Relaxed point defects in Ca4CN4 (Pnma)

Each is one defect in a periodic cell, named by the atoms that it adds and removes. Nearby atoms may have rearranged, and its site needn't be the most stable one. Unless it was free, the lattice is the bulk crystal's, which may come from another functional.

N in place of one Ca atom (C12Ca47N49, charge +2, atomic moments summing to 0.4 μB), relaxed in r2SCAN+rVV10:
108
Lattice="0 -10.7188 0 -11.1371 0 0 0 0 -13.7835" pbc="T T T"
Ca -4.292 -9.828 -13.571
Ca -4.317 -6.268 -13.638
Ca -4.319 -2.672 -13.638
N -2.71 -4.469 -13.064
Ca -0.869 -9.828 -12.894
Ca -0.854 -6.269 -12.895
Ca -0.852 -2.67 -12.894
N -2.7 -8.036 -12.789
N -2.701 -0.902 -12.789
N -6.297 -9.83 -12.284
N -10.488 -8.053 -12.318
N -10.466 -4.471 -12.313
N -10.486 -0.883 -12.318
N -6.245 -6.279 -12.231
N -6.245 -2.659 -12.23
Ca -8.864 -9.827 -11.786
Ca -8.838 -6.259 -11.838
C -2.672 -4.469 -11.826
Ca -8.839 -2.681 -11.839
C -2.986 -8.015 -11.585
C -2.986 -0.923 -11.585
Ca -5.826 -4.47 -10.766
Ca -5.918 -8.119 -10.723
Ca -5.918 -0.818 -10.723
N -2.557 -4.47 -10.605
N -3.291 -7.999 -10.393
N -3.291 -0.941 -10.393
N -8.382 -8.052 -10.068
N -8.382 -0.885 -10.068
N -8.34 -4.468 -10.014
Ca -11.119 -8.032 -9.883
Ca -0.073 -4.467 -9.929
Ca -11.119 -0.907 -9.884
Ca -3.065 -6.126 -8.882
Ca -3.064 -2.814 -8.882
Ca -3.324 -9.827 -8.794
C -8.356 -7.974 -8.839
C -8.295 -4.468 -8.789
C -8.356 -0.962 -8.839
N -0.552 -9.83 -8.448
N -0.649 -6.24 -8.443
N -4.875 -4.469 -8.402
N -0.649 -2.696 -8.442
N -5.353 -8.625 -8.128
N -5.356 -0.311 -8.13
Ca -6.445 -6.301 -7.734
Ca -6.443 -2.637 -7.734
N -8.354 -7.857 -7.612
N -8.355 -1.079 -7.612
N -5.774 -9.827 -7.53
N -8.209 -4.469 -7.546
Ca -9.732 -9.826 -7.047
Ca -9.921 -6.198 -6.961
Ca -9.92 -2.74 -6.96
Ca -1.174 -8.077 -6.852
Ca -1.174 -0.861 -6.853
Ca -1.243 -4.469 -6.777
N -6.325 -9.828 -6.262
N -2.868 -6.315 -6.264
N -2.866 -2.623 -6.264
N -2.859 -9.828 -6.24
Ca -4.677 -4.467 -5.963
Ca -4.719 -8.063 -5.918
Ca -4.719 -0.875 -5.92
N -10.459 -8.049 -5.39
N -6.166 -6.275 -5.399
N -10.539 -4.47 -5.37
N -6.167 -2.661 -5.401
N -10.46 -0.886 -5.392
Ca -7.876 -7.995 -5.094
Ca -7.873 -0.942 -5.092
C -2.848 -9.828 -4.993
C -2.835 -6.288 -5.016
C -2.835 -2.648 -5.015
Ca -7.827 -4.467 -4.917
Ca -10.882 -9.827 -3.929
Ca -10.928 -6.262 -3.883
Ca -10.926 -2.676 -3.884
N -2.925 -9.827 -3.771
N -2.886 -6.264 -3.792
N -2.886 -2.672 -3.791
N -7.87 -9.826 -3.452
N -8.412 -6.292 -3.251
N -8.412 -2.643 -3.251
Ca -5.355 -6.277 -2.952
Ca -5.356 -2.661 -2.953
Ca -5.294 -9.828 -2.809
C -8.135 -9.828 -2.248
Ca -2.266 -8.034 -2.025
C -8.382 -6.27 -2.025
Ca -2.277 -4.469 -1.983
C -8.382 -2.667 -2.024
Ca -2.266 -0.903 -2.026
N -0.651 -9.83 -1.543
N -0.649 -6.266 -1.521
N -4.946 -4.47 -1.488
N -0.651 -2.67 -1.522
N -4.851 -8.052 -1.415
N -4.849 -0.885 -1.414
N -8.376 -9.829 -1.032
Ca -10.26 -8.058 -0.927
Ca -10.272 -4.468 -0.912
Ca -10.26 -0.882 -0.926
N -8.402 -6.254 -0.781
N -8.403 -2.684 -0.781
Ca -6.824 -8.045 -0.066
Ca -6.829 -4.469 -0.06
Ca -6.823 -0.894 -0.068

N in place of one Ca atom (C12Ca47N49, charge -2, atomic moments summing to 0.6 μB), relaxed in r2SCAN+rVV10:
108
Lattice="0 -10.7188 0 -11.1371 0 0 0 0 -13.7835" pbc="T T T"
Ca -4.307 -6.282 -13.695
Ca -4.305 -2.702 -13.69
Ca -4.271 -9.849 -13.614
N -2.676 -4.49 -13.128
N -2.687 -8.035 -13.044
N -2.679 -0.944 -13.042
Ca -0.83 -9.843 -12.859
Ca -0.83 -6.292 -12.879
Ca -0.823 -2.691 -12.876
N -10.454 -8.061 -12.352
N -6.191 -9.854 -12.284
N -6.197 -6.269 -12.282
N -10.471 -4.492 -12.292
N -6.192 -2.71 -12.269
N -10.456 -0.915 -12.34
C -2.72 -4.482 -11.886
Ca -8.845 -9.85 -11.84
C -2.62 -8.065 -11.798
Ca -8.839 -6.278 -11.84
Ca -8.838 -2.704 -11.832
C -2.622 -0.9 -11.796
Ca -5.742 -4.492 -10.775
Ca -5.925 -8.086 -10.709
N -2.705 -4.473 -10.661
Ca -5.911 -0.887 -10.702
N -2.472 -8.105 -10.588
N -2.488 -0.845 -10.584
N -8.366 -8.072 -10.149
N -8.353 -0.912 -10.133
N -8.26 -4.499 -10.044
Ca -0.07 -8.054 -9.854
Ca -0.2 -4.471 -9.894
Ca -0.075 -0.89 -9.86
Ca -3.462 -9.823 -8.922
C -8.382 -7.953 -8.921
Ca -3.27 -6.257 -8.9
Ca -3.266 -2.692 -8.91
C -8.358 -0.981 -8.899
C -8.328 -4.476 -8.818
N -4.846 -7.902 -8.583
N -4.829 -1.038 -8.546
N -0.648 -6.232 -8.417
N -4.931 -4.474 -8.405
N -0.635 -2.697 -8.414
N -0.434 -9.829 -8.348
Ca -6.445 -2.69 -7.859
Ca -6.449 -6.261 -7.849
N -8.41 -7.797 -7.703
N -8.366 -1.094 -7.676
N -8.319 -4.455 -7.578
Ca -9.637 -9.818 -6.951
Ca -1.244 -8.092 -6.877
Ca -9.97 -6.2 -6.943
Ca -9.952 -2.697 -6.928
Ca -1.234 -0.832 -6.872
Ca -1.333 -4.451 -6.841
Ca -5.021 -8.215 -6.262
N -2.996 -9.818 -6.233
N -2.912 -6.315 -6.193
N -2.91 -2.6 -6.184
Ca -4.877 -0.833 -6.246
Ca -4.72 -4.482 -6.035
N -6.911 -9.723 -5.925
N -10.542 -7.993 -5.37
N -6.249 -6.255 -5.405
N -10.634 -4.449 -5.376
N -6.226 -2.683 -5.439
N -10.537 -0.89 -5.367
C -2.858 -9.828 -4.994
C -2.847 -6.314 -4.956
Ca -7.822 -4.445 -4.956
N -6.111 -9.921 -4.866
Ca -8.013 -7.924 -4.887
C -2.852 -2.63 -4.945
Ca -7.901 -0.916 -4.887
Ca -11.018 -9.809 -3.931
Ca -11.052 -6.232 -3.896
Ca -11.002 -2.668 -3.895
N -2.693 -9.85 -3.777
N -2.798 -6.281 -3.725
N -2.821 -2.685 -3.717
N -8.629 -9.698 -3.206
N -8.537 -6.137 -3.198
N -8.463 -2.668 -3.194
Ca -5.286 -6.312 -3.053
Ca -5.313 -2.648 -3.041
Ca -5.09 -9.858 -2.89
C -8.444 -9.799 -2.003
C -8.422 -6.223 -1.983
Ca -2.275 -4.481 -1.975
C -8.392 -2.695 -1.972
Ca -2.237 -8.055 -1.935
Ca -2.232 -0.918 -1.936
N -4.924 -4.485 -1.551
N -0.638 -9.851 -1.469
N -4.86 -8.035 -1.455
N -0.633 -6.267 -1.488
N -0.622 -2.705 -1.493
N -4.846 -0.941 -1.44
Ca -10.25 -8.068 -0.942
Ca -10.26 -4.488 -0.918
Ca -10.241 -0.908 -0.925
N -8.357 -9.879 -0.763
N -8.387 -6.293 -0.742
N -8.39 -2.72 -0.728
Ca -6.774 -8.074 -0.07
Ca -6.784 -4.495 -0.084
Ca -6.77 -0.921 -0.063

N in place of one Ca atom (C12Ca47N49, charge -4, atomic moments summing to 0.6 μB), relaxed in r2SCAN+rVV10:
108
Lattice="0 -10.7188 0 -11.1371 0 0 0 0 -13.7835" pbc="T T T"
Ca -4.339 -2.7 -13.696
Ca -4.317 -6.368 -13.638
Ca -4.317 -9.783 -13.411
N -2.691 -4.512 -13.157
N -2.684 -8.102 -13.129
N -2.687 -0.961 -13.089
Ca -0.849 -9.793 -12.805
Ca -0.818 -2.698 -12.832
Ca -0.92 -6.428 -12.723
N -10.326 -8.074 -12.364
N -6.443 -9.869 -12.274
N -6.258 -6.263 -12.265
N -6.244 -2.694 -12.277
N -10.421 -0.931 -12.303
N -10.475 -4.499 -12.209
C -2.722 -4.431 -11.921
C -2.572 -0.962 -11.851
C -2.911 -8.336 -11.795
Ca -8.82 -6.276 -11.784
Ca -8.827 -2.712 -11.804
Ca -8.845 -9.848 -11.701
Ca -5.86 -8.105 -10.762
N -2.209 -7.781 -10.809
Ca -5.755 -4.466 -10.799
N -2.69 -4.334 -10.701
N -2.338 -1.006 -10.654
Ca -5.982 -0.872 -10.71
N -8.317 -8.015 -10.023
N -8.227 -4.476 -10.011
N -8.383 -0.972 -10.01
Ca -0.096 -7.989 -9.864
Ca -0.214 -4.46 -9.866
Ca -0.039 -0.918 -9.846
Ca -3.314 -9.694 -9.36
Ca -3.174 -6.251 -9.111
Ca -3.25 -2.673 -8.948
C -8.354 -7.965 -8.791
C -8.321 -4.462 -8.786
C -8.384 -0.983 -8.773
N -4.79 -1.012 -8.653
N -4.742 -7.86 -8.631
N -4.925 -4.446 -8.457
N -0.53 -9.816 -8.405
N -0.652 -6.198 -8.368
N -0.64 -2.694 -8.383
Ca -6.398 -6.264 -7.929
Ca -6.423 -2.665 -7.897
N -8.382 -7.859 -7.567
N -8.328 -4.449 -7.547
N -8.384 -1.048 -7.548
Ca -9.812 -9.807 -6.916
Ca -1.347 -8.065 -6.89
Ca -9.991 -6.22 -6.887
Ca -9.997 -2.692 -6.874
Ca -1.336 -0.82 -6.892
Ca -1.354 -4.464 -6.809
Ca -4.869 -0.735 -6.352
Ca -4.861 -8.15 -6.317
N -2.93 -2.597 -6.166
N -2.898 -6.288 -6.075
Ca -4.702 -4.475 -6.091
N -6.668 -9.798 -6
N -2.968 -9.811 -6.039
N -6.21 -6.242 -5.501
N -6.203 -2.67 -5.496
N -10.655 -8.026 -5.405
N -10.664 -0.899 -5.385
N -10.648 -4.456 -5.341
Ca -7.843 -7.971 -5.015
Ca -7.783 -4.455 -4.996
Ca -7.821 -0.923 -4.991
C -2.848 -2.626 -4.927
N -6.029 -9.82 -4.832
C -2.862 -9.822 -4.799
C -2.857 -6.311 -4.834
Ca -11.089 -9.82 -3.922
Ca -11.046 -6.273 -3.883
Ca -11.031 -2.666 -3.866
N -2.784 -2.688 -3.701
N -2.733 -9.835 -3.581
N -2.831 -6.312 -3.607
N -8.652 -9.781 -3.47
N -8.452 -6.235 -3.294
N -8.453 -2.657 -3.256
Ca -5.278 -2.625 -3.057
Ca -5.313 -6.327 -3.028
Ca -5.132 -9.838 -2.796
C -8.457 -9.84 -2.267
C -8.4 -6.234 -2.07
C -8.406 -2.709 -2.032
Ca -2.266 -4.51 -1.912
Ca -2.232 -0.905 -1.841
Ca -2.229 -8.075 -1.745
N -4.937 -4.472 -1.561
N -0.586 -6.285 -1.49
N -0.618 -2.71 -1.451
N -0.574 -9.864 -1.446
N -5.011 -8.014 -1.406
N -4.874 -0.955 -1.415
N -8.325 -9.89 -1.032
Ca -10.219 -8.073 -0.922
Ca -10.232 -0.896 -0.884
N -8.399 -6.237 -0.827
Ca -10.3 -4.533 -0.82
N -8.407 -2.748 -0.79
Ca -6.907 -8.09 -0.082
Ca -6.79 -4.506 -0.11
Ca -6.832 -0.897 -0.104

N in place of one C atom (C11Ca48N49, charge +1), relaxed in r2SCAN+rVV10:
108
Lattice="0 -10.7188 0 -11.1371 0 0 0 0 -13.7835" pbc="T T T"
Ca -4.346 -9.825 -13.738
Ca -4.341 -6.245 -13.722
Ca -4.343 -2.688 -13.72
N -2.707 -8.04 -13.118
N -2.726 -4.466 -13.07
N -2.708 -0.891 -13.118
Ca -0.856 -9.827 -12.891
Ca -0.858 -6.235 -12.863
Ca -0.858 -2.696 -12.862
N -6.2 -9.827 -12.265
N -10.5 -8.045 -12.288
N -6.202 -6.254 -12.271
N -10.486 -4.467 -12.279
N -6.202 -2.679 -12.27
N -10.498 -0.887 -12.288
C -2.738 -8.029 -11.876
C -2.739 -0.904 -11.876
Ca -8.864 -9.826 -11.803
Ca -8.863 -6.249 -11.804
C -2.735 -4.467 -11.826
Ca -8.862 -2.684 -11.804
Ca -5.781 -8.038 -10.782
Ca -5.773 -4.465 -10.785
Ca -5.782 -0.896 -10.783
N -2.702 -8.015 -10.65
N -2.703 -0.921 -10.65
N -2.677 -4.469 -10.602
N -8.288 -8.04 -10.052
N -8.276 -4.466 -10.066
N -8.289 -0.892 -10.052
Ca -0.198 -8.038 -9.906
Ca -0.172 -4.465 -9.894
Ca -0.2 -0.898 -9.906
Ca -3.287 -9.827 -8.986
Ca -3.294 -6.245 -8.88
Ca -3.291 -2.689 -8.882
C -8.308 -8.048 -8.826
C -8.308 -4.467 -8.841
C -8.308 -0.884 -8.826
N -0.708 -9.826 -8.399
N -4.891 -8.045 -8.387
N -0.605 -6.258 -8.406
N -4.925 -4.466 -8.403
N -0.605 -2.676 -8.404
N -4.892 -0.889 -8.387
Ca -6.4 -9.826 -7.792
Ca -6.427 -6.247 -7.819
Ca -6.427 -2.686 -7.819
N -8.269 -8.054 -7.582
N -8.275 -4.467 -7.597
N -8.269 -0.879 -7.582
Ca -9.923 -9.825 -6.971
Ca -9.883 -6.246 -6.951
Ca -9.882 -2.688 -6.952
Ca -1.236 -8.001 -6.852
Ca -1.236 -0.932 -6.855
Ca -1.242 -4.467 -6.83
N -2.847 -6.25 -6.167
N -2.847 -2.683 -6.167
N -2.802 -9.826 -5.997
Ca -4.723 -7.995 -5.992
Ca -4.7 -4.467 -6.004
Ca -4.724 -0.938 -5.993
N -6.145 -9.826 -5.385
N -10.522 -8.048 -5.385
N -6.21 -6.252 -5.415
N -10.526 -4.466 -5.375
N -6.209 -2.681 -5.416
N -10.522 -0.887 -5.386
Ca -7.828 -8.031 -4.957
Ca -7.827 -0.902 -4.957
C -2.82 -6.276 -4.923
Ca -7.842 -4.466 -4.931
C -2.82 -2.657 -4.923
N -2.854 -9.827 -4.798
Ca -10.817 -9.826 -3.872
Ca -10.944 -6.257 -3.89
Ca -10.944 -2.677 -3.887
N -2.854 -6.311 -3.698
N -2.854 -2.621 -3.698
N -2.954 -9.826 -3.625
N -8.341 -9.825 -3.186
N -8.427 -6.268 -3.207
N -8.427 -2.663 -3.207
Ca -5.559 -9.824 -2.963
Ca -5.378 -6.258 -3.009
Ca -5.38 -2.677 -3.01
C -8.371 -9.826 -1.957
C -8.397 -6.261 -1.981
Ca -2.273 -4.468 -1.964
C -8.398 -2.671 -1.982
Ca -2.26 -7.995 -1.896
Ca -2.255 -0.935 -1.895
N -0.659 -9.823 -1.551
N -4.984 -8.039 -1.516
N -0.64 -6.252 -1.483
N -4.955 -4.466 -1.52
N -0.641 -2.683 -1.482
N -4.982 -0.894 -1.516
Ca -10.266 -8.031 -0.894
Ca -10.275 -4.466 -0.894
Ca -10.269 -0.902 -0.896
N -8.433 -9.826 -0.717
N -8.427 -6.255 -0.737
N -8.427 -2.678 -0.738
Ca -6.83 -8.03 -0.053
Ca -6.827 -4.465 -0.072
Ca -6.831 -0.905 -0.051

Ca in place of one N atom (C12Ca49N47, charge +1), loosely relaxed in r2SCAN+rVV10:
108
Lattice="0 -10.7188 0 -11.1371 0 0 0 0 -13.7835" pbc="T T T"
Ca -4.328 -9.795 -13.778
Ca -6.844 -7.998 -13.752
Ca -4.342 -6.223 -13.762
Ca -4.396 -2.678 -13.764
Ca -6.862 -0.884 -13.779
N -2.736 -8.003 -13.098
N -2.732 -4.433 -13.131
N -2.746 -0.925 -13.099
Ca -0.89 -9.815 -12.857
Ca -0.873 -6.247 -12.855
Ca -0.825 -2.716 -12.798
N -6.234 -9.817 -12.293
N -10.505 -8.056 -12.321
N -6.173 -6.263 -12.275
N -10.486 -4.48 -12.264
N -6.194 -2.672 -12.279
N -10.494 -0.881 -12.319
C -2.749 -8.029 -11.853
C -2.75 -4.467 -11.887
C -2.739 -0.922 -11.854
Ca -8.896 -9.816 -11.756
Ca -8.878 -6.261 -11.782
Ca -8.848 -2.697 -11.783
Ca -5.734 -8.052 -10.756
Ca -5.729 -4.476 -10.788
Ca -5.772 -0.892 -10.778
N -2.692 -4.505 -10.664
N -2.689 -8.063 -10.63
N -2.654 -0.913 -10.636
N -8.221 -4.468 -10.109
N -8.317 -8.023 -10.034
N -8.324 -0.91 -10.049
Ca -0.199 -8.049 -9.879
Ca -0.212 -4.492 -9.886
Ca -0.182 -0.919 -9.872
C -8.266 -4.504 -8.885
Ca -3.255 -2.711 -8.936
Ca -3.238 -9.854 -8.847
C -8.272 -8.081 -8.81
Ca -3.259 -6.297 -8.841
C -8.273 -0.881 -8.822
N -4.945 -0.939 -8.458
N -0.573 -9.847 -8.424
N -4.937 -8.089 -8.417
N -0.621 -6.267 -8.411
N -4.864 -4.492 -8.406
N -0.648 -2.708 -8.405
Ca -6.367 -6.308 -7.775
Ca -6.412 -2.741 -7.843
Ca -6.313 -9.849 -7.743
N -8.187 -8.122 -7.57
N -8.25 -4.524 -7.643
N -8.185 -0.867 -7.583
Ca -9.877 -9.853 -6.983
Ca -9.859 -6.279 -7.007
Ca -9.848 -2.709 -7.002
Ca -1.225 -8.034 -6.784
Ca -1.214 -4.482 -6.797
Ca -1.228 -0.959 -6.758
N -2.841 -9.863 -6.481
N -2.817 -6.273 -6.156
Ca -4.609 -1.017 -6.119
Ca -4.67 -4.502 -5.999
Ca -4.561 -8.094 -5.902
N -2.758 -2.792 -5.941
N -6.202 -2.736 -5.467
N -10.421 -8.018 -5.432
N -6.189 -6.309 -5.403
N -10.436 -4.48 -5.382
N -10.389 -0.951 -5.437
C -2.457 -9.886 -5.272
N -5.927 -9.954 -5.037
Ca -7.894 -8.001 -4.993
Ca -7.817 -4.508 -4.977
Ca -7.811 -0.957 -4.983
C -2.805 -6.159 -4.918
C -2.875 -2.522 -4.739
Ca -0.013 -9.848 -4.038
Ca -10.895 -6.268 -3.917
Ca -10.799 -2.672 -3.913
N -2.875 -5.957 -3.709
N -3.085 -2.248 -3.556
Ca -3.851 -10.435 -3.487
N -8.714 -9.811 -3.294
N -8.383 -6.32 -3.183
N -8.31 -2.654 -3.176
Ca -5.366 -6.221 -3.056
Ca -5.518 -2.655 -3.024
Ca -6.27 -9.661 -2.693
C -8.641 -9.816 -2.072
Ca -2.269 -7.876 -1.976
C -8.382 -6.299 -1.958
Ca -2.24 -4.437 -1.937
C -8.352 -2.669 -1.95
Ca -2.103 -1.082 -1.662
N -0.834 -9.835 -1.593
N -4.956 -8.06 -1.592
N -5.076 -0.726 -1.607
N -0.643 -6.237 -1.479
N -5.024 -4.43 -1.513
N -0.561 -2.715 -1.471
Ca -10.321 -8.028 -0.923
Ca -10.25 -4.496 -0.876
Ca -10.24 -0.912 -0.873
N -8.438 -9.808 -0.843
N -8.444 -6.277 -0.714
N -8.434 -2.679 -0.709
Ca -6.854 -4.479 -0.047

Ca in place of one N atom (C12Ca49N47, charge +3), relaxed in r2SCAN+rVV10:
108
Lattice="0 -10.7188 0 -11.1371 0 0 0 0 -13.7835" pbc="T T T"
Ca -4.326 -9.817 -13.772
Ca -6.868 -0.903 -13.775
Ca -6.826 -7.999 -13.742
N -2.716 -8.015 -13.12
N -2.73 -4.449 -13.132
N -2.729 -0.928 -13.133
Ca -0.872 -9.831 -12.852
Ca -0.856 -6.243 -12.816
Ca -0.834 -2.734 -12.815
N -6.225 -9.821 -12.285
N -10.494 -8.064 -12.271
N -6.139 -6.271 -12.312
N -10.475 -4.48 -12.263
N -6.165 -2.676 -12.31
N -10.494 -0.898 -12.299
C -2.762 -8.034 -11.878
C -2.745 -4.48 -11.887
C -2.751 -0.936 -11.89
Ca -8.859 -6.262 -11.767
Ca -8.84 -2.702 -11.78
Ca -8.872 -9.828 -11.728
Ca -5.714 -8.042 -10.778
Ca -5.716 -4.479 -10.822
Ca -5.743 -0.916 -10.795
N -2.739 -8.06 -10.653
N -2.675 -4.516 -10.665
N -2.699 -0.938 -10.669
N -8.194 -4.473 -10.126
N -8.248 -8.025 -10.012
N -8.281 -0.917 -10.019
Ca -0.225 -8.066 -9.903
Ca -0.194 -4.492 -9.885
Ca -0.217 -0.92 -9.891
Ca -3.245 -9.863 -8.954
Ca -3.27 -6.276 -8.872
C -8.27 -4.498 -8.903
Ca -3.261 -2.733 -8.945
C -8.263 -8.091 -8.788
C -8.277 -0.879 -8.793
N -0.734 -9.86 -8.396
N -4.879 -8.102 -8.352
N -0.61 -6.282 -8.422
N -4.887 -4.498 -8.434
N -0.645 -2.704 -8.406
N -4.884 -0.926 -8.411
Ca -6.43 -2.742 -7.875
Ca -6.324 -9.859 -7.812
Ca -6.406 -6.281 -7.842
N -8.272 -4.512 -7.66
N -8.212 -0.856 -7.55
N -8.212 -8.139 -7.544
Ca -9.941 -9.859 -6.987
Ca -9.856 -6.266 -7.004
Ca -9.858 -2.717 -6.998
Ca -1.225 -7.999 -6.878
Ca -1.214 -4.501 -6.807
Ca -1.252 -0.989 -6.834
N -2.842 -6.288 -6.164
Ca -4.719 -1.03 -6.058
Ca -4.698 -4.503 -6.039
N -2.774 -2.837 -5.985
N -2.881 -9.866 -5.947
Ca -4.696 -8.012 -5.946
N -6.235 -2.722 -5.483
N -10.497 -8.031 -5.442
N -6.224 -6.296 -5.447
N -10.443 -4.491 -5.38
N -10.508 -0.934 -5.448
N -5.917 -9.915 -4.976
C -2.164 -9.681 -5.014
Ca -7.903 -7.999 -5.002
Ca -7.828 -4.505 -4.968
Ca -7.844 -0.954 -4.985
C -2.783 -6.259 -4.924
C -2.885 -2.377 -4.846
Ca -10.99 -9.839 -3.95
Ca -10.909 -6.273 -3.905
Ca -10.808 -2.688 -3.907
N -3.122 -1.814 -3.778
N -2.783 -6.231 -3.696
Ca -4.015 -10.281 -3.397
N -8.697 -9.851 -3.285
N -8.382 -6.367 -3.192
N -8.324 -2.642 -3.199
Ca -5.345 -6.249 -3.082
Ca -5.517 -2.618 -3.06
Ca -6.36 -9.64 -2.628
C -8.672 -9.841 -2.059
C -8.369 -6.319 -1.967
C -8.356 -2.669 -1.972
Ca -2.211 -4.52 -1.915
Ca -2.202 -7.909 -1.85
Ca -2.092 -1.063 -1.704
N -0.769 -9.845 -1.573
N -4.899 -8.108 -1.65
N -4.955 -4.426 -1.585
N -5.102 -0.714 -1.624
N -0.595 -2.745 -1.523
N -0.618 -6.246 -1.439
Ca -10.281 -8.019 -0.862
Ca -10.229 -4.502 -0.869
Ca -10.239 -0.94 -0.856
N -8.443 -9.811 -0.837
N -8.413 -6.274 -0.723
N -8.426 -2.692 -0.731
Ca -6.821 -4.474 -0.085
Ca -4.316 -6.235 0.001
Ca -4.364 -2.678 -0.009

Ca in place of one N atom (C12Ca49N47, charge -1, atomic moments summing to 0.9 μB), relaxed in r2SCAN+rVV10:
108
Lattice="0 -10.7188 0 -11.1371 0 0 0 0 -13.7835" pbc="T T T"
Ca -4.304 -6.279 -13.771
Ca -4.332 -2.78 -13.717
N -2.725 -8.079 -13.115
N -2.754 -4.543 -12.991
N -2.784 -1.006 -12.955
Ca -0.873 -6.306 -12.851
Ca -0.901 -9.894 -12.822
Ca -0.813 -2.817 -12.678
N -6.142 -9.879 -12.371
N -10.535 -8.137 -12.355
N -6.145 -6.29 -12.329
N -6.169 -2.738 -12.335
N -10.524 -0.942 -12.299
N -10.471 -4.575 -12.194
C -2.749 -8.043 -11.869
Ca -8.89 -9.891 -11.846
Ca -8.853 -6.326 -11.818
Ca -8.807 -2.76 -11.822
C -2.763 -4.487 -11.746
C -2.728 -0.951 -11.712
Ca -5.755 -8.07 -10.81
Ca -5.703 -4.506 -10.789
Ca -5.779 -0.928 -10.824
N -2.688 -8 -10.648
N -2.705 -4.407 -10.526
N -2.601 -0.88 -10.504
N -8.289 -8.13 -10.161
N -8.278 -0.971 -10.175
N -8.142 -4.542 -10.146
Ca -0.195 -8.041 -9.861
Ca -0.249 -4.481 -9.791
Ca -0.161 -0.901 -9.792
Ca -3.355 -9.787 -8.89
C -8.32 -8.025 -8.938
C -8.273 -4.479 -8.928
C -8.32 -0.915 -8.95
Ca -3.302 -6.244 -8.795
Ca -3.306 -2.631 -8.725
N -5.021 -7.983 -8.495
N -5.034 -0.877 -8.539
N -0.516 -9.801 -8.405
N -0.657 -6.262 -8.381
N -4.928 -4.432 -8.385
N -0.636 -2.678 -8.334
Ca -6.465 -9.792 -7.849
Ca -6.429 -6.204 -7.782
Ca -6.471 -2.658 -7.82
N -8.307 -7.945 -7.701
N -8.335 -4.426 -7.69
N -8.318 -0.869 -7.712
Ca -9.844 -9.801 -6.975
Ca -9.92 -6.194 -6.971
Ca -9.896 -2.644 -6.927
Ca -1.231 -8.053 -6.766
Ca -1.302 -4.385 -6.685
Ca -1.312 -0.849 -6.702
N -3.01 -9.691 -6.603
N -2.894 -6.263 -6.195
Ca -4.708 -0.83 -6.071
Ca -4.719 -8.063 -5.986
Ca -4.68 -4.364 -5.997
N -2.907 -2.661 -5.991
N -6.362 -9.769 -5.423
C -2.736 -9.765 -5.36
N -10.404 -7.971 -5.381
N -6.223 -6.214 -5.377
N -6.326 -2.665 -5.438
N -10.437 -0.858 -5.375
N -10.478 -4.43 -5.349
Ca -7.919 -7.945 -4.994
C -2.845 -6.235 -4.958
Ca -7.9 -0.9 -4.97
Ca -7.862 -4.41 -4.905
C -3.034 -2.136 -4.759
Ca -10.955 -9.786 -3.987
Ca -10.896 -6.221 -3.904
Ca -11.056 -2.637 -3.889
N -2.842 -6.167 -3.73
N -2.456 -2.502 -3.593
Ca -3.067 -0.096 -3.372
Ca -5.177 -2.633 -3.158
N -8.471 -9.643 -3.124
Ca -5.342 -6.214 -3.078
N -8.409 -6.141 -3.134
N -8.512 -2.533 -3.131
Ca -5.89 -9.713 -3.024
Ca -2.211 -4.462 -2.072
Ca -2.293 -7.933 -2.001
C -8.456 -9.808 -1.908
C -8.39 -6.283 -1.92
C -8.411 -2.674 -1.923
N -0.921 -9.992 -1.678
N -4.876 -0.781 -1.704
N -4.964 -8.046 -1.602
N -4.9 -4.441 -1.553
N -0.632 -6.333 -1.484
Ca -2.068 -1.32 -1.417
N -0.503 -2.851 -1.246
Ca -10.326 -8.114 -0.919
Ca -10.225 -4.577 -0.831
Ca -10.221 -1.029 -0.842
N -8.468 -9.94 -0.672
N -8.435 -6.395 -0.679
N -8.39 -2.774 -0.678
Ca -4.273 -9.847 -0.06
Ca -6.788 -8.088 -0.053
Ca -6.796 -4.536 -0.108
Ca -6.747 -0.952 -0.12
